Relaxed structures from a DFT study of the aqueous cleavage of the Si-C bond of SiF3-CH3 (a cluster model of a low-k organosilicate) by water; 2 further explicit waters

They can include metastable forms and fragments. Learned potentials proposed many of the starting structures.

The reactants' complex (1 C, 3 F, 9 H, 3 O and 1 Si atoms, singlet), relaxed in B3LYP-D4 in a continuum of water:
17
pbc="F F F"
F 0.963 0.942 2.703
Si 0.525 1.432 1.247
F 0.868 2.997 1.231
F 1.583 0.791 0.229
C -1.211 1.111 0.825
O -0.752 -1.934 -1.168
O 0.424 -1.973 1.351
O 0.574 0.107 -2.478
H -1.867 1.681 1.502
H -1.405 1.432 -0.21
H -1.439 0.041 0.917
H -1.676 -1.654 -1.08
H -0.314 -1.206 -1.671
H 0.02 -1.961 0.451
H 1.376 -2.029 1.188
H 1.119 -0.196 -3.222
H 1.212 0.42 -1.816

The products' complex (1 C, 3 F, 9 H, 3 O and 1 Si atoms, singlet), relaxed in B3LYP-D4 in a continuum of water:
17
pbc="F F F"
F 0.857 -2.008 -2.941
Si 0.358 -1.549 -1.501
F -0.451 -2.795 -0.933
F -0.715 -0.399 -1.756
C -1.344 -0.61 1.652
O 1.56 -1.117 -0.578
O 1.775 1.109 0.619
O -0.274 2.434 -0.573
H -1.147 0.351 1.157
H -2.026 -1.209 1.031
H -1.806 -0.43 2.633
H 1.643 -0.221 -0.069
H 1.568 1.023 1.563
H -0.644 1.76 -1.166
H 1.042 1.66 0.237
H -0.397 -1.153 1.787
H 0.001 3.156 -1.16

An intermediate (1 C, 3 F, 9 H, 3 O and 1 Si atoms, singlet), relaxed in B3LYP-D4 in a continuum of water:
17
pbc="F F F"
F -1.475 1.257 1.514
Si -0.057 1.405 0.712
F 1.343 1.338 1.556
F -0.107 3.079 0.863
C -0.025 1.292 -1.136
O -0.004 -0.523 0.888
O -2.072 -1.816 -0.154
O 2.187 -1.704 -0.025
H 0.884 0.761 -1.461
H -0.885 0.703 -1.491
H -0.049 2.28 -1.617
H 0.826 -0.968 0.546
H -0.788 -1.014 0.503
H -2.38 -1.358 -0.953
H -2.84 -1.818 0.439
H 2.913 -1.678 0.618
H 2.53 -1.234 -0.803

An intermediate (1 C, 3 F, 9 H, 3 O and 1 Si atoms, singlet), relaxed in B3LYP-D4 in a continuum of water:
17
pbc="F F F"
F -1.929 0.423 1.455
Si -1.358 0.137 -0.066
F -2.708 -0.893 -0.346
F 0.073 1.039 0.372
C -1.756 1.329 -1.441
O 2.064 -1.598 0.274
O 2.39 0.527 1.574
O -0.335 -1.212 -0.281
H -0.909 1.381 -2.144
H -1.888 2.344 -1.03
H -2.661 1.058 -2.002
H 1.054 -1.448 -0.002
H 2.314 -0.76 0.85
H 1.512 0.872 1.288
H 2.332 0.416 2.537
H -0.804 -2.03 -0.505
H 2.609 -1.585 -0.533
